Relaxed structures from a DFT study of these cases:
- tricarbonyl(trimethylenemethane)ruthenium adsorbed on a full inhibitor layer of acetylacetone (enol) (bound by Hacac → C5H7O2* + ½ H2; 2.4 per nm²) on bare Pt(111)
- the reaction [C5H7O2]* + Ru(tmm)(CO)3 → [C5H7O2]Ru(tmm)(CO)2* + CO (Ru(tmm)(CO)3 = tricarbonyl(trimethylenemethane)ruthenium) at a full inhibitor layer of acetylacetone (enol) (bound by Hacac → C5H7O2* + ½ H2; 2.4 per nm²) on bare Pt(111)
- the reaction Ru(tmm)(CO)3 → Ru(tmm)(CO)2* + CO* (Ru(tmm)(CO)3 = tricarbonyl(trimethylenemethane)ruthenium) at a full inhibitor layer of acetylacetone (enol) (bound by Hacac → C5H7O2* + ½ H2; 2.4 per nm²) on bare Pt(111)
- the reaction Ru(tmm)(CO)3 → C7H5O3Ru* + H* (by C-H scission; Ru(tmm)(CO)3 = tricarbonyl(trimethylenemethane)ruthenium) at a full inhibitor layer of acetylacetone (enol) (bound by Hacac → C5H7O2* + ½ H2; 2.4 per nm²) on bare Pt(111)
- tricarbonyl(trimethylenemethane)ruthenium adsorbed on a full inhibitor layer of acetylacetone (enol) (bound by Hacac → C5H7O2* + ½ H2; 2.4 per nm²), less one molecule per cell, on bare Pt(111)
- the reaction Ru(tmm)(CO)3 → Ru(tmm)(CO)2* + CO* (Ru(tmm)(CO)3 = tricarbonyl(trimethylenemethane)ruthenium) at a full inhibitor layer of acetylacetone (enol) (bound by Hacac → C5H7O2* + ½ H2; 2.4 per nm²), less one molecule per cell, on bare Pt(111)

They can include metastable forms and reference structures, such as a clean host or a free molecule. Learned potentials proposed many of the starting structures, and made any amorphous part.

A slab (C27H34O11Pt100Ru), relaxed in r2SCAN+rVV10 with the first 50 atoms held:
173
Lattice="13.878 0 0 -6.939 12.0187 0 0 0 27.5" pbc="T T F"
Pt 0 1.602 6
Pt 2.776 1.602 6
Pt 5.551 1.602 6
Pt 8.327 1.602 6
Pt 11.102 1.602 6
Pt -1.388 4.006 6
Pt 1.388 4.006 6
Pt 4.163 4.006 6
Pt 6.939 4.006 6
Pt 9.715 4.006 6
Pt -2.776 6.41 6
Pt 0 6.41 6
Pt 2.776 6.41 6
Pt 5.551 6.41 6
Pt 8.327 6.41 6
Pt -4.163 8.814 6
Pt -1.388 8.814 6
Pt 1.388 8.814 6
Pt 4.163 8.814 6
Pt 6.939 8.814 6
Pt -5.551 11.217 6
Pt -2.776 11.217 6
Pt 0 11.217 6
Pt 2.776 11.217 6
Pt 5.551 11.217 6
Pt 1.388 0.801 8.266
Pt 4.163 0.801 8.266
Pt 6.939 0.801 8.266
Pt 9.715 0.801 8.266
Pt 12.49 0.801 8.266
Pt 0 3.205 8.266
Pt 2.776 3.205 8.266
Pt 5.551 3.205 8.266
Pt 8.327 3.205 8.266
Pt 11.102 3.205 8.266
Pt -1.388 5.609 8.266
Pt 1.388 5.609 8.266
Pt 4.163 5.609 8.266
Pt 6.939 5.609 8.266
Pt 9.715 5.609 8.266
Pt -2.776 8.012 8.266
Pt 0 8.012 8.266
Pt 2.776 8.012 8.266
Pt 5.551 8.012 8.266
Pt 8.327 8.012 8.266
Pt -4.163 10.416 8.266
Pt -1.388 10.416 8.266
Pt 1.388 10.416 8.266
Pt 4.163 10.416 8.266
Pt 6.939 10.416 8.266
Pt -1.381 2.425 10.529
Pt 1.404 2.392 10.536
Pt 4.154 2.374 10.515
Pt 6.936 2.426 10.534
Pt 9.721 2.396 10.486
Pt -0.006 4.787 10.532
Pt 2.777 4.802 10.484
Pt 8.318 4.792 10.526
Pt -4.147 7.192 10.5
Pt -1.388 7.193 10.507
Pt 1.403 7.228 10.511
Pt 4.194 7.188 10.535
Pt 6.933 7.201 10.526
Pt -5.546 9.635 10.52
Pt -2.763 9.606 10.476
Pt 2.782 9.587 10.539
Pt 5.555 9.612 10.498
Pt -6.927 12.015 10.533
Pt -1.352 12.001 10.51
Pt 1.381 12.003 10.529
Pt 4.172 12.014 10.475
Pt 2.765 0.002 10.554
Pt -2.754 4.807 10.551
Pt 5.573 4.803 10.557
Pt 0.042 9.609 10.551
Pt 4.148 3.977 12.745
Pt 9.702 3.982 12.742
Pt 0.041 6.407 12.735
Pt 8.35 6.424 12.742
Pt -1.378 8.786 12.729
Pt -2.742 11.176 12.721
Pt -0.023 1.597 12.771
Pt 5.556 1.58 12.766
Pt 8.35 1.576 12.761
Pt 11.095 1.569 12.781
Pt 1.384 4.006 12.783
Pt 2.777 6.376 12.771
Pt -4.156 8.804 12.757
Pt 4.202 8.817 12.788
Pt 6.954 8.8 12.772
Pt 2.827 11.219 12.752
Pt 5.549 11.208 12.789
Pt 2.782 1.607 12.921
Pt -2.771 6.423 12.888
Pt 5.525 6.41 12.929
Pt -5.551 11.188 12.93
Pt -0.003 11.206 12.928
Pt -1.406 3.966 12.969
Pt 6.946 3.981 12.959
Pt 1.438 8.785 12.964
C 2.697 1.639 15.023
C 5.321 6.219 15.01
C -2.779 6.443 14.984
C -0.201 10.935 15.002
C -1.798 4.114 15.099
C 6.763 4.141 15.12
H 4.459 5.569 15.141
C 1.253 8.881 15.115
H -1.039 10.255 15.129
C -5.515 11.469 15.095
H 0.509 0.034 15.171
H 7.668 1.547 15.152
H 5.852 3.554 15.238
H 11.055 3.749 15.16
H 10.129 6.02 15.221
C 2.637 0.229 15.271
H 1.79 2.189 15.27
C -1.696 5.549 15.28
C 6.559 5.57 15.318
H 0.339 8.306 15.257
C 1.061 10.312 15.29
H 12.22 1.37 15.397
H 3.601 2.098 15.413
H -2.639 7.448 15.375
H 2.111 6.22 15.481
H 5.206 7.204 15.457
H 6.163 10.031 15.529
H -0.36 11.887 15.494
O -0.583 6.055 15.747
C -5.584 10.168 15.746
O 2.039 11.052 15.736
O -3.206 11.656 15.677
C -0.818 3.297 15.826
C 7.946 3.56 15.771
O 7.527 6.294 15.816
C 2.42 8.312 15.816
H -3.446 10.684 15.815
H 0.033 5.254 15.917
H 2.829 10.421 15.872
C 7.975 2.101 16.045
H 8.292 5.628 15.995
O -4.523 9.556 16.049
H 6.977 8.553 16.136
O 3.415 9.005 16.08
C 12.645 1.923 16.243
O 0.284 3.762 16.166
O 8.893 4.28 16.15
C 6.966 9.641 16.156
H 8.969 1.781 16.348
C 2.327 6.905 16.309
H -0.394 1.389 16.685
H 7.259 1.874 16.843
H 3.25 6.625 16.808
H 11.853 2.023 16.993
H 1.493 6.843 17.013
H 6.793 9.956 17.193
C 3.615 3.822 17.469
H 9.64 6.33 17.505
C -1.96 9.342 17.832
O -0.808 9.412 17.769
Ru -3.787 9.089 18.183
O 2.809 3.756 18.251
C -3.657 6.838 18.263
H 7.656 7.599 18.284
H -2.654 6.461 18.426
C -4.158 10.86 18.709
C 8.277 8.061 19.043
O -4.363 11.921 19.111
C 9.539 7.471 19.341
H 7.763 8.617 19.818
C -3.486 8.302 20.157
H -2.476 7.966 20.36
H -3.942 8.895 20.941

A slab (C26H34O10Pt100Ru), relaxed in r2SCAN+rVV10 with the first 50 atoms held:
171
Lattice="13.878 0 0 -6.939 12.0187 0 0 0 27.5" pbc="T T F"
Pt 0 1.602 6
Pt 2.776 1.602 6
Pt 5.551 1.602 6
Pt 8.327 1.602 6
Pt 11.102 1.602 6
Pt -1.388 4.006 6
Pt 1.388 4.006 6
Pt 4.163 4.006 6
Pt 6.939 4.006 6
Pt 9.715 4.006 6
Pt -2.776 6.41 6
Pt 0 6.41 6
Pt 2.776 6.41 6
Pt 5.551 6.41 6
Pt 8.327 6.41 6
Pt -4.163 8.814 6
Pt -1.388 8.814 6
Pt 1.388 8.814 6
Pt 4.163 8.814 6
Pt 6.939 8.814 6
Pt -5.551 11.217 6
Pt -2.776 11.217 6
Pt 0 11.217 6
Pt 2.776 11.217 6
Pt 5.551 11.217 6
Pt 1.388 0.801 8.266
Pt 4.163 0.801 8.266
Pt 6.939 0.801 8.266
Pt 9.715 0.801 8.266
Pt 12.49 0.801 8.266
Pt 0 3.205 8.266
Pt 2.776 3.205 8.266
Pt 5.551 3.205 8.266
Pt 8.327 3.205 8.266
Pt 11.102 3.205 8.266
Pt -1.388 5.609 8.266
Pt 1.388 5.609 8.266
Pt 4.163 5.609 8.266
Pt 6.939 5.609 8.266
Pt 9.715 5.609 8.266
Pt -2.776 8.012 8.266
Pt 0 8.012 8.266
Pt 2.776 8.012 8.266
Pt 5.551 8.012 8.266
Pt 8.327 8.012 8.266
Pt -4.163 10.416 8.266
Pt -1.388 10.416 8.266
Pt 1.388 10.416 8.266
Pt 4.163 10.416 8.266
Pt 6.939 10.416 8.266
Pt -1.38 2.424 10.528
Pt 1.406 2.391 10.537
Pt 4.154 2.372 10.516
Pt 6.936 2.425 10.533
Pt 9.72 2.395 10.486
Pt -2.754 4.807 10.549
Pt -0.007 4.786 10.532
Pt 2.776 4.801 10.483
Pt 8.317 4.792 10.525
Pt -4.146 7.193 10.5
Pt -1.387 7.193 10.506
Pt 1.403 7.227 10.51
Pt 4.194 7.188 10.534
Pt 6.933 7.202 10.525
Pt -5.545 9.636 10.521
Pt -2.762 9.607 10.476
Pt 2.782 9.586 10.539
Pt 5.555 9.612 10.498
Pt -6.926 12.015 10.533
Pt -1.351 12 10.511
Pt 1.381 12.002 10.529
Pt 4.172 12.014 10.475
Pt 2.766 0.003 10.557
Pt 5.572 4.803 10.555
Pt 0.043 9.609 10.551
Pt 4.148 3.976 12.742
Pt 9.702 3.982 12.739
Pt 0.041 6.406 12.735
Pt 8.352 6.426 12.739
Pt -1.377 8.786 12.728
Pt -2.741 11.177 12.724
Pt -0.021 1.597 12.77
Pt 5.557 1.578 12.768
Pt 8.351 1.575 12.762
Pt 11.096 1.568 12.778
Pt 1.384 4.005 12.782
Pt 2.778 6.375 12.769
Pt -4.154 8.806 12.757
Pt 4.204 8.817 12.788
Pt 6.957 8.802 12.771
Pt 2.829 11.218 12.752
Pt 5.552 11.208 12.788
Pt 2.784 1.609 12.931
Pt -2.77 6.423 12.886
Pt 5.526 6.41 12.926
Pt -5.547 11.189 12.934
Pt -0.001 11.205 12.927
Pt -1.406 3.965 12.968
Pt 6.946 3.978 12.956
Pt 1.44 8.783 12.963
C 2.682 1.658 15.034
C 5.327 6.22 15.009
C -2.777 6.441 14.98
C -0.193 10.928 15.002
H 7.742 1.53 15.14
H 11.036 3.745 15.148
C -1.815 4.104 15.096
C 6.756 4.132 15.119
H 4.457 5.578 15.139
C 1.253 8.868 15.113
H -1.035 10.252 15.13
C -5.507 11.475 15.096
H 0.513 0.034 15.174
H 5.843 3.547 15.228
H 10.127 6.027 15.218
C 2.638 0.248 15.28
H 1.765 2.194 15.269
C -1.702 5.537 15.28
C 6.562 5.563 15.31
H 0.337 8.296 15.253
C 1.066 10.299 15.288
H 12.211 1.349 15.377
H 3.573 2.131 15.44
H -2.628 7.444 15.373
H 2.093 6.205 15.478
H 5.219 7.205 15.457
H 6.182 10.018 15.528
H -0.346 11.881 15.493
O 2.048 11.036 15.735
O -3.203 11.685 15.694
C -0.847 3.278 15.829
C 7.935 3.545 15.774
O -0.589 6.033 15.755
O 7.539 6.283 15.796
C 2.418 8.292 15.816
C -5.567 10.176 15.753
H -3.435 10.711 15.832
H 0.019 5.224 15.931
H 2.835 10.401 15.871
H 8.301 5.613 15.972
C 7.951 2.088 16.061
O 8.891 4.259 16.137
H 7.007 8.55 16.145
O 3.415 8.982 16.08
O -4.503 9.575 16.063
C 12.608 1.904 16.235
O 0.253 3.738 16.183
C 6.986 9.638 16.16
C 2.314 6.886 16.307
H 8.916 1.781 16.456
H -0.443 1.373 16.702
H 7.16 1.848 16.779
H 3.23 6.594 16.812
H 11.792 2 16.96
H 1.475 6.832 17.007
H 6.805 9.957 17.195
H 9.592 6.312 17.501
O -0.783 9.333 17.746
C -1.936 9.282 17.821
Ru -3.764 9.057 18.186
C -3.683 6.802 18.252
H 7.648 7.618 18.312
H -2.687 6.401 18.399
C -4.1 10.831 18.725
C 8.29 8.064 19.064
O -4.284 11.888 19.146
C 9.542 7.444 19.342
H 7.798 8.627 19.848
C -3.455 8.251 20.152
H -2.45 7.891 20.338
H -3.886 8.848 20.946

A slab (C22H27O9Pt100Ru), relaxed in r2SCAN+rVV10 with the first 50 atoms held:
159
Lattice="13.878 0 0 -6.939 12.0187 0 0 0 27.5" pbc="T T F"
Pt 0 1.602 6
Pt 2.776 1.602 6
Pt 5.551 1.602 6
Pt 8.327 1.602 6
Pt 11.102 1.602 6
Pt -1.388 4.006 6
Pt 1.388 4.006 6
Pt 4.163 4.006 6
Pt 6.939 4.006 6
Pt 9.715 4.006 6
Pt -2.776 6.41 6
Pt 0 6.41 6
Pt 2.776 6.41 6
Pt 5.551 6.41 6
Pt 8.327 6.41 6
Pt -4.163 8.814 6
Pt -1.388 8.814 6
Pt 1.388 8.814 6
Pt 4.163 8.814 6
Pt 6.939 8.814 6
Pt -5.551 11.217 6
Pt -2.776 11.217 6
Pt 0 11.217 6
Pt 2.776 11.217 6
Pt 5.551 11.217 6
Pt 1.388 0.801 8.266
Pt 4.163 0.801 8.266
Pt 6.939 0.801 8.266
Pt 9.715 0.801 8.266
Pt 12.49 0.801 8.266
Pt 0 3.205 8.266
Pt 2.776 3.205 8.266
Pt 5.551 3.205 8.266
Pt 8.327 3.205 8.266
Pt 11.102 3.205 8.266
Pt -1.388 5.609 8.266
Pt 1.388 5.609 8.266
Pt 4.163 5.609 8.266
Pt 6.939 5.609 8.266
Pt 9.715 5.609 8.266
Pt -2.776 8.012 8.266
Pt 0 8.012 8.266
Pt 2.776 8.012 8.266
Pt 5.551 8.012 8.266
Pt 8.327 8.012 8.266
Pt -4.163 10.416 8.266
Pt -1.388 10.416 8.266
Pt 1.388 10.416 8.266
Pt 4.163 10.416 8.266
Pt 6.939 10.416 8.266
Pt 11.098 0.013 10.476
Pt 1.407 2.376 10.524
Pt 6.927 2.351 10.533
Pt 12.475 2.417 10.522
Pt -0.021 4.777 10.508
Pt 2.764 4.794 10.474
Pt 5.539 4.789 10.501
Pt 8.361 4.795 10.468
Pt -4.125 7.201 10.535
Pt -1.386 7.189 10.489
Pt 1.416 7.236 10.499
Pt 6.92 7.176 10.511
Pt -2.769 9.606 10.493
Pt 0.052 9.638 10.535
Pt 2.792 9.604 10.538
Pt 5.541 9.606 10.481
Pt 8.33 9.599 10.506
Pt -4.17 11.999 10.548
Pt 6.947 11.998 10.515
Pt 5.588 0.013 10.605
Pt 8.322 0.02 10.601
Pt 4.16 2.339 10.566
Pt 9.691 2.414 10.575
Pt 11.102 4.781 10.618
Pt 4.204 7.173 10.575
Pt 6.982 3.963 12.62
Pt -0.059 1.568 12.744
Pt 4.05 3.958 12.738
Pt 0.047 6.405 12.703
Pt 8.317 6.425 12.707
Pt -1.342 8.778 12.705
Pt 6.897 8.766 12.739
Pt -2.738 11.153 12.738
Pt 11.091 1.57 12.794
Pt 1.359 3.98 12.764
Pt 2.77 6.352 12.772
Pt -4.163 8.769 12.818
Pt 4.212 8.771 12.8
Pt 2.811 11.226 12.764
Pt 5.519 11.183 12.769
Pt 2.696 1.533 12.948
Pt -2.718 6.41 12.924
Pt 1.483 8.768 12.934
Pt -5.584 11.138 12.862
Pt 8.342 1.589 13.005
Pt -1.391 3.959 12.962
Pt 9.652 4.05 12.976
Pt 0.003 11.172 12.984
Pt 5.497 1.581 13.094
Pt 5.553 6.33 13.092
Ru 5.603 3.937 14.802
C 9.02 4.327 14.94
C 2.286 1.297 15.005
C 5.426 1.95 15.028
C 5.956 5.988 15.018
C -2.417 6.483 14.998
C -0.132 10.731 15.037
C -5.616 10.984 14.968
H 1.256 1.628 15.081
C 8.403 1.922 15.065
C -1.49 4.101 15.133
H 8.638 5.34 15.093
O -4.595 8.806 15.058
C 1.471 8.786 15.107
H -0.931 9.996 15.144
H 11.382 3.715 15.199
H 7.293 11.403 15.244
C -4.529 11.9 15.242
H 9.466 1.751 15.275
C -1.36 5.533 15.286
H 2.56 6.216 15.327
H -2.142 7.489 15.309
H 0.622 8.123 15.263
C 1.171 10.189 15.306
H 12.52 1.349 15.42
C 8.067 3.309 15.431
H -3.385 6.198 15.399
C -5.409 9.611 15.522
H 7.813 1.177 15.586
H 2.949 1.919 15.594
H 9.91 4.22 15.567
H -0.332 11.647 15.577
O -0.225 6.008 15.732
C 2.718 8.314 15.74
O -3.436 11.372 15.743
H 4.22 0.04 15.83
O 2.094 10.994 15.755
C -0.526 3.275 15.863
H 0.373 5.189 15.916
O 6.293 6.715 15.879
H 2.936 10.406 15.875
O 5.279 1.221 15.972
O 3.63 9.108 16.031
O 0.582 3.717 16.205
C 4.353 4.049 16.176
C 2.818 6.889 16.153
C -0.979 1.91 16.283
C 7.139 3.648 16.429
H 3.82 6.685 16.514
H 6.617 9.267 16.479
C 7.681 9.273 16.74
H -0.172 1.371 16.776
H 7.24 4.622 16.897
H 12.065 2.021 16.983
H 2.099 6.707 16.958
H 6.766 2.857 17.069
O 3.61 4.042 17.055
H 7.956 8.296 17.126
H 7.826 10.05 17.496

A slab (C22H27O9Pt100Ru), relaxed in r2SCAN+rVV10 with the first 50 atoms held:
159
Lattice="13.878 0 0 -6.939 12.0187 0 0 0 27.5" pbc="T T F"
Pt 0 1.602 6
Pt 2.776 1.602 6
Pt 5.551 1.602 6
Pt 8.327 1.602 6
Pt 11.102 1.602 6
Pt -1.388 4.006 6
Pt 1.388 4.006 6
Pt 4.163 4.006 6
Pt 6.939 4.006 6
Pt 9.715 4.006 6
Pt -2.776 6.41 6
Pt 0 6.41 6
Pt 2.776 6.41 6
Pt 5.551 6.41 6
Pt 8.327 6.41 6
Pt -4.163 8.814 6
Pt -1.388 8.814 6
Pt 1.388 8.814 6
Pt 4.163 8.814 6
Pt 6.939 8.814 6
Pt -5.551 11.217 6
Pt -2.776 11.217 6
Pt 0 11.217 6
Pt 2.776 11.217 6
Pt 5.551 11.217 6
Pt 1.388 0.801 8.266
Pt 4.163 0.801 8.266
Pt 6.939 0.801 8.266
Pt 9.715 0.801 8.266
Pt 12.49 0.801 8.266
Pt 0 3.205 8.266
Pt 2.776 3.205 8.266
Pt 5.551 3.205 8.266
Pt 8.327 3.205 8.266
Pt 11.102 3.205 8.266
Pt -1.388 5.609 8.266
Pt 1.388 5.609 8.266
Pt 4.163 5.609 8.266
Pt 6.939 5.609 8.266
Pt 9.715 5.609 8.266
Pt -2.776 8.012 8.266
Pt 0 8.012 8.266
Pt 2.776 8.012 8.266
Pt 5.551 8.012 8.266
Pt 8.327 8.012 8.266
Pt -4.163 10.416 8.266
Pt -1.388 10.416 8.266
Pt 1.388 10.416 8.266
Pt 4.163 10.416 8.266
Pt 6.939 10.416 8.266
Pt 11.097 0.023 10.474
Pt 1.419 2.378 10.526
Pt 6.921 2.355 10.54
Pt 12.478 2.419 10.522
Pt -0.012 4.766 10.513
Pt 2.778 4.782 10.491
Pt 5.53 4.815 10.522
Pt 8.35 4.791 10.474
Pt -4.121 7.197 10.527
Pt -1.384 7.176 10.491
Pt 1.413 7.228 10.497
Pt 6.926 7.19 10.501
Pt -5.536 9.611 10.495
Pt -2.765 9.6 10.493
Pt 0.048 9.63 10.535
Pt 2.778 9.614 10.528
Pt 5.542 9.621 10.473
Pt -6.925 12.01 10.513
Pt 5.588 0.003 10.586
Pt 8.319 0.023 10.593
Pt 4.171 2.35 10.586
Pt 9.685 2.417 10.577
Pt 11.099 4.774 10.623
Pt 4.194 7.189 10.572
Pt -4.162 12.006 10.55
Pt 6.95 3.976 12.627
Pt -0.042 1.59 12.744
Pt 0.043 6.381 12.706
Pt 8.336 6.435 12.694
Pt -1.345 8.761 12.708
Pt 6.919 8.825 12.712
Pt -2.729 11.142 12.737
Pt 11.09 1.594 12.795
Pt 1.393 3.97 12.777
Pt 4.115 3.954 12.818
Pt 2.76 6.337 12.764
Pt -4.155 8.78 12.814
Pt 4.191 8.847 12.773
Pt 2.81 11.246 12.761
Pt 5.526 11.225 12.763
Pt -2.727 6.403 12.925
Pt 1.475 8.746 12.927
Pt -5.573 11.161 12.859
Pt 2.727 1.54 12.959
Pt 8.344 1.581 13.011
Pt -1.393 3.965 12.966
Pt 9.619 4.045 12.991
Pt 5.534 6.395 13.007
Pt 0.019 11.145 12.974
Pt 5.528 1.511 13.06
C 5.889 6.629 14.787
Ru 5.752 3.661 14.885
C 8.952 4.307 14.947
C 2.316 1.295 15.014
C 5.45 1.815 15.029
C -2.467 6.467 15.004
C -0.065 10.681 15.023
C -5.642 10.999 14.958
H 1.295 1.653 15.102
C 8.42 1.878 15.071
C -1.536 4.084 15.137
H 8.533 5.31 15.084
C 1.467 8.682 15.108
O -4.654 8.804 15.065
H -0.885 9.973 15.149
H 11.337 3.692 15.192
H 7.273 11.43 15.234
C -4.534 11.891 15.244
H 9.485 1.736 15.295
C -1.414 5.517 15.297
H -2.197 7.472 15.324
H 0.594 8.051 15.255
C 1.223 10.094 15.278
H 12.499 1.332 15.402
H 2.503 6.062 15.364
H -3.443 6.18 15.385
C 8.023 3.255 15.451
C -5.444 9.629 15.527
H 7.85 1.108 15.58
H 3.002 1.897 15.6
H 9.842 4.247 15.582
H -0.227 11.599 15.571
C 2.697 8.168 15.738
O 2.184 10.88 15.689
O -3.465 11.328 15.74
O -0.284 5.992 15.752
H 3.004 10.274 15.807
H -2.709 11.994 15.821
O 5.273 1.038 15.945
C -0.567 3.261 15.864
H 0.317 5.173 15.933
O 6.149 6.894 15.877
O 3.653 8.923 15.988
O 0.538 3.71 16.212
C 2.736 6.749 16.188
C -1.005 1.888 16.27
C 4.64 3.956 16.341
C 7.202 3.547 16.556
H 3.711 6.521 16.603
H 6.608 9.395 16.583
H -0.192 1.353 16.757
C 7.682 9.337 16.782
H 12.038 1.984 16.972
H 7.299 4.522 17.025
H 1.973 6.602 16.959
H 6.895 2.74 17.214
H 7.93 8.352 17.167
O 3.974 4.056 17.278
H 7.915 10.108 17.524
